Relaxed structures: F-43m SiC(111)B on I41/amd GdVO4(110)

4 cells of SiC(111)B on 1 of GdVO4(110), with [1-10] along [1-1-1]; the film is strained by +2.7% and −5.0% in the plane and +0.3% along its normal. The learned potential PET-MAD placed the film on the substrate, for up to three pairs of terminations. DFT then relaxed up to 6 Å on each side of the interface, with the rest of the substrate held and the rest of the film rigid, and the same atoms of each slab alone.

The strained slab of F-43m SiC(111)B alone (36 C and 36 Si atoms), relaxed in r2SCAN+rVV10:
72
Lattice="5.9665 0 0 -2.6229 5.3591 0 0 0 34.56" pbc="T T F"
C -0.51 1.445 6.543
C -1.776 4.07 6.479
C 1.139 4.088 6.545
Si 0.829 0.386 7.032
Si 4.023 0.453 7.011
Si 2.679 3.348 7.03
Si -0.345 3.177 7.053
C 1.037 0.478 8.927
C 3.983 0.477 8.938
C 2.686 3.123 8.926
C -0.298 3.147 8.979
Si 2.842 4.911 9.538
Si 1.165 2.235 9.563
Si 4.164 2.233 9.57
Si -0.138 4.901 9.57
C 2.875 4.89 11.438
C 1.206 2.209 11.454
C 4.182 2.21 11.459
C -0.109 4.895 11.459
Si -0.313 1.296 12.081
Si 2.67 1.296 12.081
Si -1.625 3.975 12.081
Si 1.358 3.975 12.081
C -0.34 1.312 13.961
C 2.644 1.312 13.961
C -1.651 3.992 13.961
C 1.332 3.992 13.961
Si 1.118 0.403 14.601
Si 4.101 0.403 14.601
Si -0.193 3.082 14.601
Si 2.79 3.082 14.601
C 1.092 0.419 16.482
C 4.075 0.419 16.482
C -0.22 3.099 16.482
C 2.764 3.099 16.482
Si 1.238 2.189 17.121
Si 4.222 2.189 17.121
Si -0.073 4.869 17.121
Si 2.91 4.869 17.121
C 1.212 2.206 19.002
C 4.195 2.206 19.002
C -0.099 4.885 19.002
C 2.884 4.885 19.002
Si -0.313 1.296 19.641
Si 2.67 1.296 19.641
Si -1.625 3.975 19.641
Si 1.358 3.975 19.641
C -0.34 1.312 21.522
C 2.644 1.312 21.522
C -1.651 3.992 21.522
C 1.332 3.992 21.522
Si 1.118 0.403 22.162
Si 4.101 0.403 22.162
Si -0.193 3.082 22.162
Si 2.79 3.082 22.162
C 4.132 0.365 24.041
C -0.145 3.072 24.042
C 2.806 3.072 24.045
C 1.148 0.385 24.088
Si 4.29 2.146 24.549
Si 1.307 2.156 24.706
Si -0.003 4.826 24.707
Si 2.97 4.823 24.707
C 4.348 2.113 26.323
C 1.348 2.148 26.665
C 0.034 4.801 26.678
C 2.995 4.791 26.666
Si -0.207 1.233 27.14
Si 2.873 1.254 27.136
Si -1.497 3.816 27.137
Si 1.488 3.897 27.4
C 4.332 2.123 28.038

The interface (36 C, 8 Gd, 32 O, 36 Si and 8 V atoms), relaxed in r2SCAN+rVV10:
120
Lattice="5.9665 0 0 -2.6229 5.3591 0 0 0 56" pbc="T T F"
O 4.64 1.228 7.194
O -1.287 4.131 7.187
V -1.312 2.681 8.057
Gd 2.981 0.001 8.285
O 3.217 2.307 9.004
O 0.118 3.055 9.014
O 1.381 0.425 9.754
O 1.958 4.939 9.759
Gd 1.672 2.68 10.618
V 0 0.001 10.67
O -0.196 1.412 11.591
O 3.544 3.944 11.585
O 2.791 1.422 12.216
O 0.555 3.936 12.218
V 2.983 0 13.144
Gd -1.311 2.68 13.144
O 4.351 0.434 14.074
O -1.007 4.925 14.074
O 0.304 2.246 14.744
O 3.039 3.113 14.744
Gd 0 0 15.675
V 1.672 2.68 15.675
O 1.883 1.261 16.605
O 1.46 4.098 16.605
O 4.867 1.261 17.275
O -1.523 4.099 17.275
Gd 2.983 0 18.206
V -1.311 2.68 18.206
O 3.288 2.246 19.136
O 0.056 3.113 19.136
O 1.367 0.434 19.806
O 1.976 4.925 19.806
V 0 0 20.737
Gd 1.672 2.68 20.737
O -0.214 1.421 21.662
O 3.55 3.936 21.666
O 2.757 1.408 22.349
O 0.613 3.924 22.345
V 0.403 5.347 23.247
Gd 4.618 2.687 23.305
O 4.451 0.489 24.067
O -1.004 4.848 24.094
O 3.029 3.15 25.123
O 0.173 2.298 25.184
Gd -2.545 5.3 25.684
O 2.129 1.014 26.128
V 1.551 2.754 26.06
O 1.252 4.579 26.169
Si 3.317 0.456 27.123
C 4.069 2.061 28.254
C 1.156 2.379 28.302
C 2.876 4.96 28.296
C -0.139 5.019 28.511
Si -1.675 3.975 28.835
Si -0.334 1.334 28.908
Si 1.372 4.084 29.024
Si 2.536 1.432 29.145
C -0.292 1.345 30.838
C -1.611 3.979 30.808
C 1.381 4.034 30.9
C 2.657 1.371 30.963
Si 1.147 0.4 31.495
Si 4.155 0.443 31.506
Si -0.143 3.101 31.489
Si 2.844 3.13 31.53
C 1.199 0.409 33.391
C 4.182 0.409 33.391
C -0.113 3.089 33.391
C 2.871 3.089 33.391
Si 1.345 2.179 34.031
Si 4.329 2.179 34.031
Si 0.034 4.858 34.031
Si 3.017 4.858 34.031
C 1.319 2.196 35.911
C 4.302 2.196 35.911
C 0.007 4.875 35.911
C 2.991 4.875 35.911
Si -0.206 1.286 36.551
Si 2.777 1.286 36.551
Si -1.518 3.965 36.551
Si 1.466 3.965 36.551
C -0.233 1.302 38.431
C 2.751 1.302 38.431
C -1.544 3.982 38.431
C 1.439 3.982 38.431
Si 1.225 0.393 39.071
Si 4.208 0.393 39.071
Si -0.086 3.072 39.071
Si 2.897 3.072 39.071
C 1.199 0.409 40.951
C 4.182 0.409 40.951
C -0.113 3.089 40.951
C 2.871 3.089 40.951
Si 1.345 2.179 41.591
Si 4.329 2.179 41.591
Si 0.034 4.858 41.591
Si 3.017 4.858 41.591
C 1.319 2.196 43.472
C 4.302 2.196 43.472
C 0.007 4.875 43.472
C 2.991 4.875 43.472
Si -0.206 1.286 44.111
Si 2.777 1.286 44.111
Si -1.518 3.965 44.111
Si 1.466 3.965 44.111
C -0.173 1.263 46.002
C 2.812 1.263 45.992
C -1.49 3.946 46.004
C 1.501 3.946 46.003
Si 4.285 0.346 46.643
Si -0.017 3.029 46.566
Si 1.285 0.343 46.652
Si 2.967 3.038 46.652
C 1.334 0.346 48.528
C 4.319 0.322 48.533
C 2.985 2.991 48.529
C 0.021 3.002 48.564
Si 1.534 2.06 48.813
Si 4.438 2.072 48.832
Si 0.177 4.804 48.832

The strained slab of F-43m SiC(111)B alone (36 C and 36 Si atoms), relaxed in r2SCAN+rVV10:
72
Lattice="5.9665 0 0 -2.6229 5.3591 0 0 0 34.56" pbc="T T F"
Si -0.225 3.157 6.626
C 1.147 2.301 7.512
C 4.274 2.346 7.494
C -0.141 4.832 7.494
C 2.831 4.973 7.582
Si 2.681 1.344 7.889
Si -0.333 1.263 8.205
Si -1.748 4.108 8.231
Si 1.429 4.087 8.205
C 2.709 1.327 9.906
C -0.284 1.351 10.071
C -1.6 4.015 10.08
C 1.372 4.004 10.071
Si 1.195 0.432 10.655
Si 4.156 0.424 10.653
Si -0.135 3.101 10.685
Si 2.848 3.08 10.655
C 1.212 0.399 12.546
C 4.196 0.399 12.546
C -0.099 3.079 12.546
C 2.884 3.079 12.546
Si 1.359 2.169 13.185
Si 4.342 2.169 13.185
Si 0.048 4.849 13.185
Si 3.031 4.849 13.185
C 1.332 2.186 15.066
C 4.316 2.186 15.066
C 0.021 4.865 15.066
C 3.004 4.865 15.066
Si -0.193 1.276 15.706
Si 2.791 1.276 15.706
Si -1.504 3.955 15.706
Si 1.479 3.955 15.706
C -0.219 1.293 17.586
C 2.764 1.293 17.586
C -1.531 3.972 17.586
C 1.453 3.972 17.586
Si 1.239 0.383 18.226
Si 4.222 0.383 18.226
Si -0.073 3.062 18.226
Si 2.911 3.062 18.226
C 1.212 0.399 20.106
C 4.196 0.399 20.106
C -0.099 3.079 20.106
C 2.884 3.079 20.106
Si 1.359 2.169 20.746
Si 4.342 2.169 20.746
Si 0.048 4.849 20.746
Si 3.031 4.849 20.746
C 1.332 2.186 22.626
C 4.316 2.186 22.626
C 0.021 4.865 22.626
C 3.004 4.865 22.626
Si -0.193 1.276 23.266
Si 2.791 1.276 23.266
Si -1.504 3.955 23.266
Si 1.479 3.955 23.266
C 2.825 1.253 25.147
C -0.159 1.253 25.157
C -1.476 3.937 25.159
C 1.515 3.936 25.158
Si -0.004 3.019 25.721
Si 1.299 0.333 25.807
Si 4.299 0.336 25.797
Si 2.98 3.028 25.807
C 1.347 0.336 27.683
C 4.332 0.312 27.688
C 0.035 2.992 27.719
C 2.998 2.981 27.684
Si 1.547 2.05 27.968
Si 4.452 2.062 27.987
Si 0.191 4.794 27.986
